Relaxed structures from a DFT study of interstitial Zn at the Ga core of the 90° Shockley partial in GaAs (F-43m)

They can include metastable forms and reference structures, such as a clean host or a free molecule. Learned potentials proposed many of the starting structures, and made any amorphous part.

The defect in the dipole's cell (As288Ga288Zn, charge +1, net moment 1 μB), relaxed in r2SCAN:
577
Lattice="19.6274 -19.6999 0.0151 21.968 19.6999 -0.0305 0 0 16.0337" pbc="T T T"
As 15.682 -13.535 0.014
Ga 18.002 -12.711 0.013
Ga 24.903 -12.684 0.004
As 10.983 -10.257 0.026
As 17.971 -10.252 0.01
As 24.878 -10.241 0.002
Ga 20.289 -9.435 0.007
As 20.325 -6.976 0.006
As 27.201 -6.991 0.001
Ga 22.642 -6.154 0.002
Ga 29.504 -6.202 0.019
Ga 8.596 -6.131 0.025
Ga 15.704 -6.144 0.003
As 8.504 -3.673 0.025
As 15.84 -3.685 0
As 22.765 -3.694 0
As 29.562 -3.745 0.013
Ga 3.788 -2.876 0.009
Ga 18.198 -2.874 -0.002
Ga 25.084 -2.865 -0.007
Ga 1.075 0.414 0.007
As 35.447 2.823 0.006
As 21.152 2.871 -0.007
Ga 23.481 3.708 -0.008
Ga 37.758 3.708 -0.01
Ga 16.665 3.765 -0.001
As 30.604 6.102 0.032
As 16.72 6.195 0.004
As 23.587 6.162 -0.003
Ga 19.014 6.996 -0.002
Ga 25.916 6.974 0.003
Ga 32.941 6.955 0.002
As 12.133 9.415 -0.013
As 19.026 9.44 0.003
As 25.948 9.434 0
Ga 14.43 10.208 0.026
Ga 21.322 10.264 -0.006
Ga 28.274 10.255 0.014
As 21.277 12.717 -0.009
As 28.245 12.719 -0.002
Ga 16.688 13.464 -0.009
Ga 23.578 13.537 -0.012
As 23.457 15.992 -0.023
Ga 18.847 16.798 -0.02
As 3.404 -0.426 0.051
Ga 7.871 0.403 0.058
Ga 30.589 3.618 0.086
As 14.403 12.645 0.069
Ga 31.872 -3.018 0.217
Ga 13.97 0.635 0.258
As 32.43 -0.628 0.725
Ga 11.748 0.663 1.311
As 34.723 -0.619 1.743
Ga 12.18 -6.036 1.941
As 12.236 -3.563 1.873
As 28.79 -0.477 1.948
Ga 24.334 0.426 1.931
As 10.987 2.949 1.894
Ga 8.696 7.012 1.943
As 16.982 -16.819 2.014
Ga 19.284 -15.986 2.017
As 19.17 -13.534 2.015
As 26.043 -13.517 1.993
Ga 14.473 -12.746 2.019
Ga 21.473 -12.713 2.011
As 14.468 -10.265 2.014
As 21.439 -10.259 2.009
As 28.304 -10.259 1.989
Ga 30.612 -9.508 2.001
Ga 9.82 -9.39 2.034
Ga 16.801 -9.435 2.016
Ga 23.74 -9.435 2.008
As 30.604 -7.082 2.008
As 16.841 -6.967 2.021
As 23.769 -6.983 2.006
As 9.829 -6.9 2.026
Ga 19.177 -6.156 2.012
Ga 26.073 -6.175 2.001
As 4.987 -3.684 2.023
As 19.309 -3.694 2.017
As 26.166 -3.719 1.998
Ga 35.104 -3.038 2.009
Ga 21.646 -2.861 2.002
Ga 28.469 -2.934 2.013
Ga 14.661 -2.825 1.974
As 15.257 -0.41 2.047
As 21.981 -0.413 1.981
Ga 17.537 0.416 2.018
Ga 39.273 0.429 1.976
Ga 4.537 0.451 2.041
As 4.213 2.894 1.996
As 17.734 2.874 2.001
As 24.641 2.872 1.987
Ga 34.157 3.572 2.01
Ga 6.482 3.74 1.963
Ga 20.036 3.703 2.001
Ga 27.013 3.669 1.998
Ga 13.228 3.844 1.961
As 27.091 6.137 2.002
As 34.103 6.072 1.998
As 20.135 6.156 2.002
As 13.279 6.255 1.999
Ga 29.439 6.941 2.043
Ga 15.585 6.996 2.008
Ga 22.442 6.987 2.002
As 15.585 9.427 2.025
As 22.472 9.443 2.001
As 29.465 9.427 2.018
Ga 17.875 10.245 2.008
Ga 24.786 10.265 2.002
As 17.832 12.69 2.008
As 24.752 12.724 1.997
Ga 20.117 13.524 1.997
Ga 27.069 13.553 2.003
As 20.001 15.976 1.985
Ga 22.279 16.816 1.983
As 21.962 19.273 1.991
Ga 32.889 -6.304 2.116
Ga 7.312 -2.853 2.087
As 31.71 2.77 2.139
As 32.853 -3.874 2.24
As 6.901 -0.356 2.187
Ga 9.655 -1.049 2.497
Ga 31.034 0.396 2.454
As 11.945 -0.395 3.683
As 38.074 -0.432 3.917
Ga 27.648 0.405 3.904
Ga 35.692 0.413 3.881
Ga 9.858 3.814 3.911
As 9.846 6.239 3.939
As 20.436 -16.826 4.022
Ga 22.721 -15.986 4.027
As 15.678 -13.546 4.018
As 22.616 -13.539 4.019
Ga 17.999 -12.719 4.017
Ga 24.908 -12.723 4.008
As 10.984 -10.264 4.03
As 17.971 -10.261 4.015
As 24.865 -10.278 4.009
Ga 27.159 -9.479 3.998
Ga 13.306 -9.385 4.008
Ga 20.289 -9.441 4.013
As 20.327 -6.984 4.011
As 27.158 -7.046 4.005
As 13.32 -6.898 3.986
Ga 29.466 -6.335 4.012
Ga 22.64 -6.157 4.008
Ga 15.676 -6.113 4.02
Ga 8.649 -6.037 4.04
As 29.459 -3.921 4.001
As 36.234 -3.77 4.033
As 22.761 -3.701 4.003
As 15.774 -3.644 4.027
Ga 3.773 -2.881 4.026
Zn 11.213 -2.86 3.969
Ga 18.157 -2.857 4.016
Ga 25.075 -2.877 3.999
As 3.442 -0.424 4.037
As 25.349 -0.424 3.974
Ga 1.122 0.42 4.012
Ga 20.888 0.42 4.02
Ga 14.194 0.481 4.036
As 28.152 2.827 4.025
As 14.325 2.927 3.953
As 21.161 2.871 4.004
As 35.417 2.855 3.998
As 7.589 2.972 3.983
Ga 16.62 3.717 3.998
Ga 23.493 3.702 3.997
Ga 37.755 3.698 3.981
As 16.698 6.161 4.01
As 23.597 6.161 4.002
Ga 32.943 6.944 4.011
Ga 12.136 7.025 3.999
Ga 18.997 6.974 4.005
Ga 25.927 6.981 4.003
As 12.128 9.448 4.009
As 19.017 9.422 4.007
As 25.964 9.447 4.003
Ga 14.439 10.196 4.038
Ga 21.314 10.254 4.006
Ga 28.293 10.284 4.013
As 21.272 12.708 4.002
As 28.288 12.761 4.002
Ga 16.688 13.481 4.02
Ga 23.572 13.531 4
As 23.447 15.985 3.991
Ga 18.848 16.816 3.983
As 8.67 -3.543 4.064
As 18.542 -0.413 4.066
Ga 30.573 3.611 4.134
As 30.599 6.096 4.075
As 14.421 12.623 4.08
Ga 31.668 -3.046 4.244
Ga 8.076 0.578 4.264
As 31.154 -0.641 4.771
Ga 10.418 0.602 5.279
As 28.852 -0.625 5.762
As 34.777 -0.483 5.929
Ga 39.245 0.418 5.933
As 10.936 2.937 5.892
As 16.96 -16.827 6.019
Ga 19.271 -15.996 6.024
As 19.16 -13.542 6.024
As 26.049 -13.512 6.022
Ga 14.51 -12.704 6.021
Ga 21.466 -12.721 6.024
As 21.431 -10.267 6.02
As 28.309 -10.26 6.002
As 14.485 -10.238 6.008
Ga 30.609 -9.483 6.03
Ga 9.822 -9.4 6.036
Ga 16.816 -9.426 6.017
Ga 23.732 -9.447 6.011
As 30.603 -7.055 6.039
As 16.853 -6.965 6.011
As 23.756 -6.997 6.013
As 9.837 -6.912 6.034
Ga 19.186 -6.156 6.014
Ga 26.059 -6.206 6.011
Ga 12.189 -6.059 6.027
As 26.127 -3.76 6.011
As 4.981 -3.704 6.026
As 19.316 -3.699 6.009
As 12.246 -3.591 6.027
Ga 28.425 -3.029 5.986
Ga 7.295 -2.859 6.017
Ga 21.653 -2.867 6.01
Ga 35.077 -2.946 6.02
As 21.991 -0.42 6.019
Ga 24.31 0.437 5.999
As 4.241 2.877 6.011
As 17.706 2.868 6.01
As 24.624 2.881 6.009
Ga 6.505 3.749 6.01
Ga 13.225 3.734 5.951
Ga 20.027 3.693 6.006
Ga 26.981 3.697 6.003
Ga 34.237 3.689 6.04
As 20.128 6.149 6.01
As 34.157 6.15 6.014
As 13.257 6.175 5.989
As 27.08 6.157 6.015
Ga 8.708 7.004 5.962
Ga 15.559 6.965 6.014
Ga 22.44 6.977 6.006
As 15.575 9.403 6.039
As 22.47 9.434 6.008
As 29.459 9.446 6.025
Ga 17.87 10.221 6.012
Ga 24.785 10.254 6.008
As 17.838 12.666 6.012
As 24.749 12.713 6.003
Ga 20.116 13.527 6.004
Ga 27.064 13.539 6.001
As 20.001 15.984 5.992
Ga 22.282 16.822 5.995
As 21.968 19.281 5.973
Ga 32.898 -6.292 6.093
Ga 14.63 -2.825 6.066
As 6.813 -0.422 6.108
Ga 4.513 0.421 6.058
Ga 17.375 0.422 6.067
Ga 29.424 6.97 6.052
As 32.866 -3.859 6.174
As 14.981 -0.362 6.176
As 31.91 2.822 6.153
Ga 32.551 0.44 6.46
As 10.306 -0.4 7.623
Ga 10.864 -2.823 7.922
As 25.51 -0.424 7.939
Ga 27.903 0.416 7.898
Ga 35.928 0.389 7.885
Ga 9.871 3.781 7.919
As 20.438 -16.827 8.027
Ga 22.728 -15.996 8.027
As 15.681 -13.534 8.029
As 22.625 -13.541 8.024
Ga 18.002 -12.711 8.03
Ga 24.907 -12.686 8.015
As 10.984 -10.261 8.043
As 17.97 -10.252 8.026
As 24.88 -10.242 8.015
Ga 13.319 -9.431 8.023
Ga 20.289 -9.436 8.024
Ga 27.182 -9.439 8.006
As 13.361 -6.963 8.003
As 20.325 -6.977 8.023
As 27.201 -6.993 8.016
Ga 15.705 -6.151 8.023
Ga 22.643 -6.156 8.02
Ga 29.504 -6.203 8.036
Ga 8.609 -6.121 8.035
As 36.225 -3.797 8.007
As 8.523 -3.657 8.039
As 15.841 -3.691 8.02
As 22.766 -3.696 8.017
As 29.561 -3.746 8.029
Ga 3.803 -2.871 8.039
Ga 18.198 -2.879 8.023
Ga 25.085 -2.866 8.01
As 18.544 -0.432 8.023
As 38.223 -0.44 7.969
Ga 1.116 0.416 8.034
Ga 20.866 0.423 8.006
As 35.447 2.824 8.022
As 7.633 2.885 8.003
As 21.149 2.87 8.014
As 28.189 2.854 7.984
As 14.325 3.015 8.006
Ga 16.642 3.742 8.011
Ga 23.481 3.709 8.011
Ga 37.758 3.709 8.007
As 30.604 6.101 8.05
As 9.845 6.21 7.962
As 16.703 6.178 8.02
As 23.587 6.163 8.016
Ga 12.14 6.987 7.993
Ga 19.003 6.986 8.014
Ga 25.917 6.977 8.02
Ga 32.941 6.953 8.02
As 12.134 9.414 8.005
As 19.021 9.432 8.02
As 25.951 9.438 8.017
Ga 14.431 10.206 8.044
Ga 21.32 10.261 8.012
Ga 28.278 10.261 8.029
As 21.279 12.716 8.009
As 28.254 12.728 8.013
Ga 16.687 13.462 8.009
Ga 23.582 13.54 8.008
As 23.467 15.996 8.001
Ga 18.846 16.796 7.999
As 3.466 -0.417 8.085
Ga 7.969 0.425 8.085
Ga 30.59 3.617 8.104
As 14.403 12.643 8.086
Ga 31.87 -3.018 8.233
Ga 13.97 0.623 8.219
As 32.428 -0.629 8.741
Ga 11.566 0.623 9.446
As 34.72 -0.619 9.759
As 12.238 -3.596 9.896
Ga 24.335 0.425 9.949
As 10.962 2.956 9.924
As 16.986 -16.819 10.029
Ga 19.29 -15.986 10.032
As 19.172 -13.535 10.03
As 26.047 -13.507 10.007
Ga 14.475 -12.752 10.037
Ga 21.477 -12.716 10.026
As 14.471 -10.272 10.033
As 21.441 -10.262 10.024
As 28.306 -10.259 10.006
Ga 30.614 -9.508 10.019
Ga 16.804 -9.44 10.035
Ga 23.742 -9.438 10.023
As 30.604 -7.082 10.025
As 16.846 -6.971 10.039
As 23.771 -6.986 10.021
As 9.829 -6.908 10.039
Ga 19.181 -6.159 10.03
Ga 26.074 -6.177 10.017
Ga 12.181 -6.08 9.971
As 5.031 -3.671 10.045
As 19.315 -3.698 10.036
As 26.168 -3.721 10.014
Ga 35.102 -3.038 10.026
Ga 21.65 -2.864 10.02
Ga 28.47 -2.935 10.03
Ga 14.668 -2.85 9.998
As 28.793 -0.478 9.966
As 21.98 -0.415 10.001
Ga 17.478 0.423 10.025
Ga 39.276 0.43 9.986
As 4.242 2.869 10.017
As 17.711 2.872 10.019
As 24.642 2.871 10.004
Ga 34.157 3.571 10.027
Ga 20.024 3.7 10.016
Ga 27.015 3.669 10.015
Ga 6.492 3.756 9.986
Ga 13.214 3.829 10.009
As 27.091 6.137 10.018
As 34.104 6.069 10.015
As 13.269 6.242 10.021
As 20.128 6.153 10.019
Ga 8.702 7.012 9.963
Ga 15.577 6.984 10.028
Ga 22.439 6.987 10.019
As 15.581 9.418 10.043
As 22.473 9.444 10.019
As 29.464 9.428 10.034
Ga 17.871 10.239 10.025
Ga 24.789 10.27 10.019
As 17.831 12.685 10.025
As 24.764 12.731 10.014
Ga 20.115 13.521 10.015
Ga 27.083 13.566 10.02
As 20.002 15.975 10.003
Ga 22.281 16.814 10.001
As 21.965 19.271 9.997
Ga 9.82 -9.4 10.05
Ga 32.889 -6.304 10.133
Ga 7.357 -2.803 10.079
As 15.158 -0.419 10.083
Ga 4.662 0.423 10.073
Ga 29.439 6.941 10.06
As 7.061 -0.344 10.21
As 31.711 2.769 10.156
As 32.852 -3.874 10.257
Ga 31.036 0.395 10.472
As 11.778 -0.391 11.716
Ga 11.18 -2.794 11.945
As 38.072 -0.433 11.925
Ga 27.65 0.404 11.92
Ga 35.69 0.413 11.895
As 20.442 -16.826 12.035
Ga 22.731 -15.995 12.038
As 15.679 -13.549 12.034
As 22.619 -13.546 12.031
Ga 18.001 -12.721 12.032
Ga 24.908 -12.722 12.026
As 10.984 -10.269 12.048
As 17.974 -10.263 12.032
As 24.866 -10.278 12.025
Ga 27.159 -9.479 12.015
Ga 13.309 -9.4 12.028
Ga 20.292 -9.443 12.028
As 20.331 -6.987 12.028
As 27.158 -7.047 12.022
As 13.328 -6.912 12.01
Ga 29.466 -6.335 12.028
Ga 22.644 -6.16 12.024
Ga 15.684 -6.121 12.039
As 29.459 -3.921 12.018
As 36.232 -3.771 12.049
As 22.766 -3.704 12.02
As 15.782 -3.65 12.048
Ga 3.787 -2.882 12.036
Ga 18.164 -2.858 12.031
Ga 25.079 -2.879 12.015
As 3.455 -0.424 12.026
As 25.353 -0.426 11.988
Ga 1.131 0.42 12.007
Ga 20.865 0.421 12.025
As 28.153 2.827 12.042
As 14.293 2.878 11.984
As 21.155 2.87 12.016
As 35.417 2.854 12.014
As 7.573 2.993 12.015
Ga 16.592 3.692 12.024
Ga 23.491 3.702 12.01
Ga 37.756 3.695 11.995
Ga 9.848 3.814 11.971
As 16.684 6.142 12.03
As 9.845 6.239 11.962
As 23.598 6.163 12.016
Ga 32.944 6.939 12.028
Ga 12.136 7.022 12.024
Ga 18.986 6.963 12.023
Ga 25.929 6.986 12.019
As 12.128 9.446 12.027
As 19.013 9.414 12.024
As 25.971 9.455 12.019
Ga 21.311 10.25 12.023
Ga 28.303 10.295 12.03
As 21.272 12.705 12.018
As 28.306 12.78 12.02
Ga 16.687 13.48 12.036
Ga 23.574 13.53 12.014
As 23.457 15.985 12.005
Ga 18.846 16.815 11.997
Ga 8.675 -6.019 12.051
As 8.694 -3.508 12.056
As 18.503 -0.41 12.072
Ga 14.062 0.417 12.091
As 30.599 6.095 12.092
Ga 14.439 10.194 12.055
As 14.421 12.622 12.096
Ga 30.573 3.61 12.151
Ga 31.668 -3.046 12.261
Ga 8.059 0.604 12.313
As 31.155 -0.642 12.789
Ga 10.296 0.611 13.36
As 28.853 -0.625 13.779
As 34.779 -0.482 13.945
Ga 39.241 0.417 13.939
As 10.948 2.925 13.935
As 16.958 -16.828 14.033
Ga 19.268 -15.997 14.035
As 19.16 -13.543 14.039
As 26.044 -13.505 14.044
Ga 14.512 -12.709 14.038
Ga 21.466 -12.72 14.034
As 21.431 -10.267 14.035
As 28.307 -10.258 14.02
As 14.489 -10.243 14.028
Ga 30.608 -9.481 14.047
Ga 16.818 -9.428 14.034
Ga 23.733 -9.448 14.029
As 16.857 -6.967 14.03
As 23.757 -6.998 14.031
Ga 19.19 -6.156 14.029
Ga 26.06 -6.206 14.028
Ga 12.179 -6.069 14.034
As 26.129 -3.76 14.029
As 4.994 -3.707 14.035
As 19.321 -3.699 14.023
As 12.235 -3.576 14.025
Ga 28.426 -3.029 14.004
Ga 21.656 -2.867 14.023
Ga 35.077 -2.946 14.036
Ga 7.303 -2.833 14.043
As 21.985 -0.419 14.021
Ga 24.306 0.437 14.007
As 4.231 2.877 14.034
As 17.706 2.865 14.028
As 24.623 2.881 14.022
Ga 13.236 3.726 13.995
Ga 20.024 3.69 14.02
Ga 26.98 3.697 14.017
Ga 6.492 3.758 14.041
As 20.128 6.147 14.025
As 34.158 6.149 14.031
As 13.259 6.17 14.01
As 27.08 6.157 14.031
Ga 8.705 7.007 13.984
Ga 15.559 6.964 14.036
Ga 22.44 6.976 14.021
As 22.471 9.433 14.024
As 29.459 9.446 14.042
Ga 17.87 10.221 14.029
Ga 24.786 10.253 14.023
As 17.837 12.665 14.027
As 24.749 12.712 14.018
Ga 20.115 13.526 14.019
Ga 27.065 13.538 14.018
As 19.999 15.983 14.005
Ga 22.28 16.821 14.003
As 21.962 19.28 13.968
Ga 9.821 -9.402 14.052
As 30.602 -7.053 14.056
As 9.831 -6.911 14.052
Ga 32.898 -6.292 14.11
Ga 14.647 -2.8 14.078
As 6.743 -0.418 14.109
Ga 4.462 0.416 14.07
Ga 17.346 0.421 14.086
Ga 34.237 3.687 14.057
Ga 29.424 6.969 14.068
As 15.575 9.403 14.056
As 32.866 -3.859 14.19
As 14.958 -0.346 14.211
As 31.911 2.821 14.17
Ga 32.553 0.44 14.478
As 10.213 -0.388 15.711
Ga 27.899 0.417 15.913
Ga 35.932 0.388 15.902
Ga 9.872 3.778 15.948
As 20.423 -16.826 16.042
Ga 22.707 -15.984 16.037
As 22.618 -13.532 16.039
Ga 13.318 -9.423 16.034
Ga 27.18 -9.437 16.023
As 13.358 -6.953 16.015
As 36.226 -3.796 16.022
Ga 10.84 -2.817 15.95
As 18.558 -0.429 16.023
As 25.505 -0.423 15.951
As 38.229 -0.438 15.984
Ga 20.872 0.423 16.012
As 7.629 2.881 16.02
As 28.187 2.855 15.999
As 14.381 3.02 16.023
As 9.841 6.208 15.98
Ga 12.137 6.988 16.01
